Relaxed crystal structures

CaPdAl6 (P4/mmm), relaxed in r2SCAN:
{"group": "P4/mmm", "cell": {"a": 4.243, "c": 8.576}, "sites": [["Ca", "1a", 0, 0, 0], ["Pd", "1b", 0, 0, 0.5], ["Al", "2h", 0.5, 0.5, 0.1481], ["Al", "4i", 0, 0.5, 0.3335]]}

Ti4Re3Pd (P4/mmm), relaxed in r2SCAN:
{"group": "P4/mmm", "cell": {"a": 4.4, "c": 6.215}, "sites": [["Pd", "1a", 0, 0, 0], ["Re", "1c", 0.5, 0.5, 0], ["Re", "1b", 0, 0, 0.5], ["Re", "1d", 0.5, 0.5, 0.5], ["Ti", "4i", 0, 0.5, 0.2561]]}

Ta4Re3Pd (P4/mmm), relaxed in r2SCAN:
{"group": "P4/mmm", "cell": {"a": 4.514, "c": 6.393}, "sites": [["Pd", "1a", 0, 0, 0], ["Re", "1c", 0.5, 0.5, 0], ["Re", "1b", 0, 0, 0.5], ["Re", "1d", 0.5, 0.5, 0.5], ["Ta", "4i", 0, 0.5, 0.2543]]}

Ta5Re2Pd (P4/mmm), relaxed in r2SCAN:
{"group": "P4/mmm", "cell": {"a": 4.527, "c": 6.491}, "sites": [["Pd", "1a", 0, 0, 0], ["Ta", "1c", 0.5, 0.5, 0], ["Re", "1b", 0, 0, 0.5], ["Re", "1d", 0.5, 0.5, 0.5], ["Ta", "4i", 0, 0.5, 0.2586]]}

Ti4Re2OsPd (P4/mmm), relaxed in r2SCAN:
{"group": "P4/mmm", "cell": {"a": 6.208, "c": 6.2}, "sites": [["Pd", "1a", 0, 0, 0], ["Pd", "1d", 0.5, 0.5, 0.5], ["Os", "2f", 0, 0.5, 0], ["Re", "1c", 0.5, 0.5, 0], ["Re", "1b", 0, 0, 0.5], ["Re", "2e", 0, 0.5, 0.5], ["Ti", "8r", 0.2498, 0.2498, 0.2503]]}

Ta2Ir5Pd (P4/mmm), relaxed in r2SCAN:
{"group": "P4/mmm", "cell": {"a": 3.928, "c": 7.707}, "sites": [["Ta", "1a", 0, 0, 0], ["Pd", "1c", 0.5, 0.5, 0], ["Ta", "1b", 0, 0, 0.5], ["Ir", "1d", 0.5, 0.5, 0.5], ["Ir", "4i", 0, 0.5, 0.2511]]}

Ta2OsIr4Pd (P4/mmm), relaxed in r2SCAN:
{"group": "P4/mmm", "cell": {"a": 3.919, "c": 7.741}, "sites": [["Ta", "1a", 0, 0, 0], ["Pd", "1c", 0.5, 0.5, 0], ["Ta", "1b", 0, 0, 0.5], ["Os", "1d", 0.5, 0.5, 0.5], ["Ir", "4i", 0, 0.5, 0.2506]]}

Ti3Ta2Re4Pd (P4/mmm), relaxed in r2SCAN:
{"group": "P4/mmm", "cell": {"a": 6.293, "c": 15.736}, "sites": [["Re", "1a", 0, 0, 0], ["Re", "1c", 0.5, 0.5, 0], ["Re", "2f", 0, 0.5, 0], ["Ta", "8r", 0.2514, 0.2514, 0.1024], ["Pd", "2g", 0, 0, 0.207], ["Re", "2h", 0.5, 0.5, 0.2027], ["Re", "4i", 0, 0.5, 0.2031], ["Ti", "8r", 0.2577, 0.2577, 0.3048], ["Pd", "2g", 0, 0, 0.4013], ["Re", "2h", 0.5, 0.5, 0.4015], ["Re", "4i", 0, 0.5, 0.401], ["Ti", "4k", 0.2567, 0.2567, 0.5]]}

Ti3W3Re3Pd (P4/mmm), relaxed in r2SCAN:
{"group": "P4/mmm", "cell": {"a": 6.249, "c": 15.731}, "sites": [["W", "1a", 0, 0, 0], ["W", "1c", 0.5, 0.5, 0], ["W", "2f", 0, 0.5, 0], ["W", "8r", 0.2517, 0.2517, 0.1019], ["Pd", "2g", 0, 0, 0.2056], ["Re", "2h", 0.5, 0.5, 0.2004], ["Re", "4i", 0, 0.5, 0.1991], ["Ti", "8r", 0.2563, 0.2563, 0.3046], ["Pd", "2g", 0, 0, 0.4007], ["Re", "2h", 0.5, 0.5, 0.4008], ["Re", "4i", 0, 0.5, 0.3998], ["Ti", "4k", 0.2564, 0.2564, 0.5]]}

Ti3V2Re4Pd (P4/mmm), relaxed in r2SCAN:
{"group": "P4/mmm", "cell": {"a": 6.131, "c": 15.495}, "sites": [["Re", "1a", 0, 0, 0], ["Re", "1c", 0.5, 0.5, 0], ["Re", "2f", 0, 0.5, 0], ["V", "8r", 0.2535, 0.2535, 0.0967], ["Pd", "2g", 0, 0, 0.1929], ["Re", "2h", 0.5, 0.5, 0.1926], ["Re", "4i", 0, 0.5, 0.1923], ["Ti", "8r", 0.2553, 0.2553, 0.2979], ["Pd", "2g", 0, 0, 0.3978], ["Re", "2h", 0.5, 0.5, 0.398], ["Re", "4i", 0, 0.5, 0.3973], ["Ti", "4k", 0.2557, 0.2557, 0.5]]}

Ti3Ta2Re4Pd (P4/mmm), relaxed in r2SCAN:
{"group": "P4/mmm", "cell": {"a": 3.157, "c": 15.652}, "sites": [["Pd", "1a", 0, 0, 0], ["Ti", "2h", 0.5, 0.5, 0.1038], ["Re", "2g", 0, 0, 0.1956], ["Ta", "2h", 0.5, 0.5, 0.3011], ["Re", "2g", 0, 0, 0.4002], ["Ti", "1d", 0.5, 0.5, 0.5]]}

Ti3Ta2Re4Pd (P4/mmm), relaxed in r2SCAN:
{"group": "P4/mmm", "cell": {"a": 4.452, "c": 15.712}, "sites": [["Re", "1a", 0, 0, 0], ["Re", "1c", 0.5, 0.5, 0], ["Ta", "4i", 0, 0.5, 0.1026], ["Re", "2g", 0, 0, 0.2041], ["Re", "2h", 0.5, 0.5, 0.2037], ["Ti", "4i", 0, 0.5, 0.3002], ["Pd", "2g", 0, 0, 0.4011], ["Re", "2h", 0.5, 0.5, 0.4023], ["Ti", "2e", 0, 0.5, 0.5]]}

Ti4Re3Pd (P4/mmm), relaxed in r2SCAN:
{"group": "P4/mmm", "cell": {"a": 6.242, "c": 3.097}, "sites": [["Pd", "1a", 0, 0, 0], ["Re", "1c", 0.5, 0.5, 0], ["Re", "2f", 0, 0.5, 0], ["Ti", "4k", 0.2564, 0.2564, 0.5]]}

Ti5Re3OsPd (P4/mmm), relaxed in r2SCAN:
{"group": "P4/mmm", "cell": {"a": 6.209, "c": 15.541}, "sites": [["Os", "1a", 0, 0, 0], ["Os", "1c", 0.5, 0.5, 0], ["Os", "2f", 0, 0.5, 0], ["Ti", "8r", 0.2525, 0.2525, 0.0989], ["Pd", "2g", 0, 0, 0.199], ["Re", "2h", 0.5, 0.5, 0.1987], ["Re", "4i", 0, 0.5, 0.1994], ["Ti", "8r", 0.2567, 0.2567, 0.2994], ["Pd", "2g", 0, 0, 0.3991], ["Re", "2h", 0.5, 0.5, 0.3997], ["Re", "4i", 0, 0.5, 0.3999], ["Ti", "4k", 0.2558, 0.2558, 0.5]]}

Ti5Re3OsPd (Pm), relaxed in r2SCAN:
{"group": "Pm", "cell": {"a": 6.943, "b": 3.108, "c": 6.945, "beta": 90.1}, "sites": [["Pd", "1a", 0, 0, 0], ["Os", "1a", 0.1979, 0, 0.3958], ["Re", "1a", 0.396, 0, 0.799], ["Re", "1a", 0.601, 0, 0.1978], ["Re", "1a", 0.8017, 0, 0.6011], ["Ti", "1b", 0.3093, 0.5, 0.1021], ["Ti", "1b", 0.6903, 0.5, 0.8945], ["Ti", "1b", 0.8945, 0.5, 0.3081], ["Ti", "1b", 0.1035, 0.5, 0.69], ["Ti", "1b", 0.4995, 0.5, 0.4988]]}

Ti5Re3OsPd (P4mm), relaxed in r2SCAN:
{"group": "P4mm", "cell": {"a": 3.113, "c": 15.522}, "sites": [["Pd", "1a", 0, 0, 0], ["Ti", "1b", 0.5, 0.5, 0.1067], ["Re", "1a", 0, 0, 0.1991], ["Ti", "1b", 0.5, 0.5, 0.3013], ["Os", "1a", 0, 0, 0.3991], ["Ti", "1b", 0.5, 0.5, 0.4992], ["Re", "1a", 0, 0, 0.5985], ["Ti", "1b", 0.5, 0.5, 0.6976], ["Re", "1a", 0, 0, 0.8007], ["Ti", "1b", 0.5, 0.5, 0.8922]]}
